Relaxed structures from a DFT study of a Ge vacancy near the interface of pseudomorphic Si0.5Ge0.5 on Si(001)

They can include metastable forms and reference structures, such as a clean host or a free molecule. Learned potentials proposed many of the starting structures, and made any amorphous part.

A periodic cell (Ge119Si360, charge -2), relaxed in HSE06:
479
Lattice="12.174 12.174 0 -12.174 12.174 0 0 0 33.1968" pbc="T T T"
Si -0.583 1.816 0.679
Ge -1.83 5.469 0.67
Ge 1.832 6.666 0.718
Si -6.709 7.965 0.692
Si 5.463 7.965 0.689
Ge -3.058 9.16 0.706
Ge 9.115 9.162 0.706
Ge 0.628 10.306 0.702
Si -7.904 11.57 0.732
Si 4.267 11.57 0.73
Ge -4.265 12.767 0.696
Ge 7.907 12.769 0.695
Si -0.583 13.988 0.679
Si -9.13 15.192 0.736
Si 3.043 15.191 0.737
Si -5.503 16.438 0.673
Si 6.67 16.437 0.676
Ge -1.83 17.643 0.67
Ge 1.833 18.84 0.72
Ge 0.63 22.481 0.706
Ge -1.178 3.625 2.105
Si 2.412 4.81 2.116
Ge -6.1 6.108 2.059
Ge 6.071 6.108 2.055
Ge -2.387 7.314 2.137
Si 1.228 8.491 2.13
Si -7.277 9.76 2.104
Si 4.892 9.761 2.1
Si -3.693 10.957 2.135
Si 8.477 10.96 2.132
Ge -12.147 12.192 2.119
Ge 0.026 12.188 2.119
Si -8.52 13.377 2.118
Si 3.651 13.375 2.119
Ge -4.926 14.624 2.114
Ge 7.245 14.623 2.118
Ge -1.178 15.798 2.104
Si 2.413 16.985 2.117
Ge -2.388 19.489 2.136
Si 1.233 20.665 2.133
Si 0.628 4.251 3.529
Ge 4.229 5.468 3.507
Ge -4.274 6.723 3.537
Si -0.534 7.87 3.528
Ge -9.11 9.142 3.522
Ge 3.057 9.142 3.517
Si -5.488 10.354 3.523
Si 6.679 10.359 3.517
Ge -1.852 11.543 3.521
Ge 10.317 11.552 3.516
Si -10.307 12.783 3.524
Si 1.865 12.777 3.526
Si -6.729 13.957 3.526
Si 5.439 13.953 3.531
Ge -3.047 15.209 3.531
Ge 9.126 15.212 3.531
Si 0.627 16.424 3.527
Ge 4.229 17.642 3.508
Ge -4.277 18.898 3.533
Si -0.535 20.048 3.525
Si 0.027 6.056 4.899
Si 3.645 7.297 4.911
Si -4.881 8.555 4.913
Si 7.282 8.559 4.901
Ge -1.177 9.685 4.926
Si -9.702 10.999 4.915
Si 2.464 10.992 4.921
Si -6.091 12.163 4.908
Si 6.073 12.158 4.916
Si 0.027 18.232 4.893
Si 3.658 19.47 4.918
Ge -1.178 21.869 4.915
Ge 1.225 2.42 4.955
Ge -3.675 4.868 4.98
Ge -2.447 13.375 5.002
Ge 9.722 13.38 5.003
Ge 1.223 14.592 4.953
Ge -7.313 15.784 4.953
Ge 4.859 15.784 4.955
Ge -3.679 17.041 4.975
Ge 1.846 6.645 6.329
Ge -6.685 7.886 6.316
Ge 5.474 7.895 6.299
Si -7.901 11.588 6.29
Si 4.261 11.572 6.301
Si -4.322 12.776 6.338
Si 7.843 12.784 6.337
Ge 1.846 18.826 6.322
Ge -3.054 21.256 6.327
Ge 0.648 22.592 6.346
Si -0.599 1.809 6.389
Si 3.039 3.046 6.381
Ge -1.773 5.464 6.365
Ge -3.044 9.067 6.35
Ge 0.65 10.396 6.362
Si -0.595 13.975 6.39
Si 3.035 15.215 6.38
Si -5.489 16.383 6.367
Si 6.685 16.384 6.366
Ge -1.776 17.642 6.356
Si -1.176 3.615 7.747
Ge 4.835 9.747 7.735
Ge -7.311 9.768 7.716
Ge -3.619 10.973 7.739
Ge 8.549 10.981 7.728
Si -4.907 14.574 7.722
Si 7.259 14.581 7.726
Si -1.177 15.788 7.736
Ge 1.205 20.691 7.747
Si 0.011 0.035 7.8
Si 2.463 4.835 7.768
Si -2.439 7.254 7.795
Ge 1.201 8.494 7.775
Si 0.009 12.197 7.803
Ge -8.514 13.378 7.76
Ge 3.653 13.371 7.761
Si 2.467 17.014 7.758
Ge -6.094 18.218 7.764
Ge 6.109 18.207 7.789
Si -2.452 19.445 7.765
Si 10.377 11.545 9.148
Ge -3.041 15.175 9.087
Ge 9.123 15.181 9.089
Si -4.249 18.859 9.131
Ge 0.637 4.215 9.188
Si 4.249 5.429 9.167
Si -4.216 6.652 9.18
Ge -0.632 7.849 9.241
Ge -9.135 9.148 9.189
Ge 3.029 9.087 9.241
Ge -5.461 10.35 9.177
Ge 6.698 10.362 9.158
Si -1.785 11.523 9.161
Si -10.356 12.798 9.181
Si 1.82 12.766 9.185
Si -6.678 14.027 9.155
Si 5.483 14.03 9.156
Ge 0.635 16.399 9.172
Si 4.248 17.608 9.161
Ge -0.648 20.074 9.192
Si -9.771 10.995 10.541
Si -7.334 15.8 10.536
Si 4.835 15.808 10.543
Ge -3.656 17.034 10.524
Si 1.271 2.403 10.615
Ge -3.591 4.834 10.597
Si 0.054 6.018 10.646
Ge -4.84 8.473 10.593
Ge 7.311 8.491 10.57
Si -1.251 9.723 10.576
Si 2.397 10.962 10.562
Ge -6.062 12.225 10.592
Ge 6.107 12.229 10.588
Ge -2.432 13.338 10.562
Ge 9.741 13.355 10.556
Si 1.271 14.571 10.588
Si 0.042 18.245 10.571
Ge 3.668 19.431 10.59
Si -1.259 21.929 10.561
Ge 3.623 7.176 10.673
Ge 0.584 22.552 11.946
Ge -0.603 1.841 11.997
Si -6.679 7.876 11.985
Si 5.493 7.867 11.976
Si -3.021 9.134 11.996
Si 9.122 9.186 11.964
Ge 0.595 10.296 11.973
Ge -7.964 11.604 11.964
Ge 4.213 11.591 11.964
Si -4.228 12.771 12.026
Si 7.935 12.796 12.014
Ge -0.564 13.948 11.987
Si -9.101 15.244 11.977
Si 3.056 15.218 11.969
Ge -5.504 16.385 11.961
Ge 6.669 16.386 11.961
Ge -1.797 17.658 11.953
Si 1.826 18.813 11.977
Ge -1.71 5.347 12.098
Si 1.823 6.446 12.127
Ge -7.289 9.731 13.341
Si -8.548 13.441 13.343
Ge 1.222 20.672 13.337
Si -0.001 0.012 13.377
Ge 6.061 6.071 13.42
Ge -2.436 7.272 13.396
Ge 1.222 8.386 13.373
Ge 4.885 9.712 13.35
Si -3.6 10.948 13.368
Si 8.569 10.989 13.363
Si -0.011 12.108 13.4
Si 3.644 13.427 13.362
Si -4.842 14.582 13.384
Si 7.332 14.599 13.385
Ge -1.21 15.812 13.414
Si 2.438 17.024 13.368
Ge 6.066 18.245 13.423
Ge -2.476 19.517 13.367
Si 2.329 4.606 13.618
Ge -0.956 3.575 13.7
Si -3.059 3.066 14.748
Ge -10.461 13.142 14.743
Si 4.211 5.431 14.777
Si -4.255 6.649 14.805
Ge 3.064 9.046 14.805
Ge -9.148 9.197 14.798
Ge -5.442 10.383 14.775
Ge 6.736 10.385 14.769
Si -1.793 11.47 14.774
Si 10.364 11.598 14.75
Ge 1.825 12.779 14.751
Ge -6.714 14.026 14.772
Ge 5.474 14.022 14.778
Si -3.067 15.208 14.782
Si 0.64 16.452 14.763
Si 4.201 17.669 14.8
Si -4.258 18.83 14.79
Ge -0.63 20.143 14.803
Ge -0.558 7.709 14.875
Si 0.998 3.283 15.618
Ge -9.802 11.163 16.141
Si -3.643 4.848 16.171
Ge 0.13 5.7 16.239
Si 3.649 7.217 16.206
Ge -4.857 8.493 16.189
Ge 7.317 8.494 16.191
Si -1.191 9.656 16.187
Ge 2.445 10.934 16.202
Si -6.103 12.197 16.183
Si 6.085 12.192 16.196
Ge -2.438 13.343 16.154
Ge 9.732 13.433 16.167
Ge 1.219 14.64 16.192
Si -7.316 15.868 16.189
Si 4.856 15.875 16.177
Si -3.653 17.024 16.163
Ge 0.011 18.258 16.188
Si 3.631 19.5 16.181
Si -1.233 21.996 16.175
Si -0.5 2.061 17.343
Si 2.878 3.17 17.347
Si -7.929 11.636 17.546
Si -5.481 16.447 17.532
Si 6.692 16.462 17.531
Si 0.574 22.615 17.542
Si -1.848 5.464 17.58
Si 1.832 6.697 17.604
Si -6.733 7.925 17.559
Si 5.449 7.891 17.56
Si -3.017 9.137 17.572
Si 9.158 9.162 17.56
Si 0.578 10.344 17.572
Si 4.289 11.576 17.573
Si -4.294 12.78 17.557
Si 7.896 12.792 17.558
Si -0.625 14.006 17.573
Si 3.074 15.248 17.57
Si -1.853 17.64 17.552
Si 1.842 18.911 17.575
Si -0.007 0.175 18.79
Si -8.605 13.521 18.788
Si -1.249 3.645 18.917
Si 2.463 4.877 18.923
Si -6.097 6.103 18.912
Si -2.434 7.306 18.917
Si 1.214 8.533 18.927
Si 4.871 9.735 18.918
Si -7.334 9.781 18.889
Si -3.662 10.964 18.912
Si 8.516 10.978 18.917
Si -0.012 12.18 18.92
Si 3.659 13.406 18.92
Si -4.883 14.627 18.899
Si 7.289 14.63 18.904
Si -1.238 15.831 18.923
Si 2.439 17.07 18.924
Si -6.082 18.26 18.92
Si -2.426 19.492 18.902
Si 1.204 20.762 18.889
Si 10.371 11.649 20.206
Si -10.363 12.839 20.21
Si -6.758 14.048 20.206
Si 0.6 4.279 20.25
Si 4.27 5.482 20.289
Si -4.27 6.716 20.27
Si -0.612 7.915 20.281
Si 3.039 9.148 20.281
Si -9.146 9.169 20.262
Si -5.5 10.363 20.258
Si 6.697 10.351 20.277
Si -1.841 11.578 20.278
Si 1.822 12.794 20.27
Si 5.478 14.019 20.28
Si -3.064 15.225 20.277
Si 9.112 15.225 20.28
Si 0.601 16.452 20.267
Si 4.261 17.67 20.285
Si -4.255 18.887 20.267
Si -0.604 20.115 20.258
Si 1.208 2.46 21.614
Si -3.663 4.886 21.629
Si 0.001 6.089 21.633
Si 3.654 7.317 21.633
Si -4.886 8.541 21.627
Si 7.307 8.532 21.636
Si -1.227 9.747 21.631
Si -9.757 11.011 21.593
Si 2.432 10.973 21.638
Si -6.125 12.214 21.58
Si 6.084 12.183 21.631
Si -2.449 13.403 21.636
Si 9.724 13.406 21.633
Si 1.21 14.623 21.627
Si -7.302 15.837 21.639
Si 4.866 15.841 21.642
Si -3.655 17.06 21.631
Si 0 18.286 21.624
Si 3.643 19.509 21.623
Si -1.215 21.972 21.581
Si -0.614 1.845 22.981
Si 3.033 3.058 22.983
Si -1.832 5.491 22.988
Si 1.825 6.707 22.991
Si -6.707 7.932 22.99
Si 5.478 7.925 22.994
Si -3.057 9.144 22.988
Si 9.144 9.163 22.968
Si 0.6 10.361 22.99
Si -7.929 11.593 22.965
Si 4.258 11.581 22.995
Si -4.294 12.799 22.968
Si 7.908 12.788 22.995
Si -0.617 14.014 22.99
Si 3.035 15.231 22.992
Si -5.477 16.446 22.995
Si 6.693 16.451 22.998
Si -1.825 17.67 22.985
Si 1.823 18.89 22.987
Si 0.603 22.554 22.965
Si -0.008 0.019 24.343
Si -1.223 3.665 24.349
Si 2.432 4.881 24.35
Si -2.443 7.316 24.348
Si 1.211 8.533 24.349
Si -7.318 9.765 24.334
Si -3.673 10.975 24.337
Si -8.53 13.409 24.342
Si -4.872 14.619 24.35
Si -1.22 15.843 24.349
Si 2.429 17.06 24.348
Si -2.431 19.504 24.336
Si 1.209 20.724 24.333
Si -6.096 6.104 24.352
Si 6.085 6.098 24.353
Si 4.867 9.751 24.351
Si 8.519 10.965 24.353
Si -0.009 12.187 24.351
Si 3.647 13.406 24.353
Si 7.302 14.619 24.352
Si -3.045 3.051 25.713
Si 0.604 4.275 25.71
Si 4.258 5.485 25.712
Si -4.266 6.705 25.712
Si -0.616 7.925 25.71
Si -9.139 9.149 25.698
Si 3.039 9.141 25.708
Si -5.492 10.359 25.703
Si 6.693 10.353 25.712
Si -1.842 11.579 25.703
Si 10.345 11.577 25.711
Si -10.354 12.797 25.704
Si 1.82 12.796 25.71
Si -6.702 14.01 25.705
Si 5.476 14.011 25.711
Si -3.044 15.225 25.709
Si 0.605 16.451 25.711
Si 4.255 17.662 25.711
Si -4.256 18.884 25.703
Si -0.609 20.106 25.705
Si 1.215 2.449 27.069
Si -3.657 4.875 27.073
Si -0.006 6.099 27.073
Si 3.645 7.312 27.067
Si -4.879 8.532 27.066
Si 7.302 8.527 27.071
Si -1.229 9.752 27.068
Si -9.744 10.971 27.063
Si 2.431 10.968 27.066
Si -6.094 12.183 27.066
Si 6.084 12.181 27.069
Si -2.437 13.4 27.074
Si 9.737 13.4 27.076
Si 1.215 14.624 27.07
Si -7.305 15.832 27.071
Si 4.868 15.834 27.072
Si -3.652 17.053 27.067
Si -0.003 18.278 27.07
Si 3.642 19.493 27.061
Si -1.222 21.926 27.073
Si -0.606 1.833 28.433
Si 3.043 3.052 28.431
Si -1.83 5.483 28.434
Si 1.823 6.706 28.433
Si -6.705 7.914 28.423
Si 5.473 7.911 28.425
Si -3.055 9.139 28.432
Si 9.125 9.138 28.435
Si 0.605 10.36 28.424
Si -7.918 11.572 28.426
Si 4.257 11.571 28.427
Si -4.269 12.788 28.43
Si 7.907 12.788 28.433
Si -0.606 14.007 28.432
Si 3.043 15.227 28.432
Si -5.477 16.437 28.432
Si 6.694 16.435 28.436
Si -1.828 17.659 28.432
Si 1.824 18.883 28.432
Si 0.61 22.534 28.428
Si 0.011 0.009 29.795
Si -1.216 3.656 29.796
Si 2.438 4.879 29.792
Si 6.078 6.085 29.79
Si -2.449 7.308 29.791
Si 1.214 8.538 29.788
Si -7.309 9.74 29.779
Si 4.866 9.738 29.779
Si -3.659 10.966 29.795
Si 8.517 10.965 29.797
Si 0.01 12.183 29.793
Si -8.525 13.396 29.791
Si 3.649 13.396 29.791
Si -4.876 14.607 29.798
Si 7.297 14.606 29.801
Si -1.215 15.83 29.794
Si 2.438 17.055 29.792
Si 6.076 18.261 29.79
Si -2.446 19.481 29.793
Si 1.217 20.712 29.792
Si -0.616 7.92 31.139
Si 3.048 9.135 31.15
Si -5.492 10.35 31.147
Si 6.682 10.35 31.147
Si -1.82 11.575 31.143
Si 10.356 11.575 31.145
Si -0.614 20.095 31.141
Si 0.62 4.255 31.152
Si 4.259 5.48 31.166
Si -4.278 6.697 31.154
Si -9.125 9.136 31.153
Si -10.336 12.781 31.168
Si 1.837 12.781 31.166
Si -6.709 14.003 31.162
Si 5.464 14.003 31.163
Si -3.043 15.212 31.152
Si 9.131 15.212 31.153
Si 0.62 16.43 31.152
Si 4.259 17.655 31.167
Si -4.277 18.87 31.153
Si 1.237 2.435 32.53
Si -3.692 4.854 32.501
Si 0.005 6.092 32.481
Si 3.667 7.32 32.517
Si -4.898 8.524 32.509
Si 7.276 8.524 32.508
Si -1.22 9.747 32.493
Si -9.698 10.958 32.528
Si 2.474 10.957 32.525
Si -6.119 12.164 32.512
Si 6.054 12.164 32.512
Si -2.406 13.395 32.516
Si 9.768 13.396 32.517
Si 1.237 14.608 32.53
Si -7.33 15.821 32.535
Si 4.843 15.821 32.537
Si -3.69 17.028 32.5
Si 0.006 18.266 32.482
Si 3.669 19.494 32.52
Si -1.218 21.921 32.496
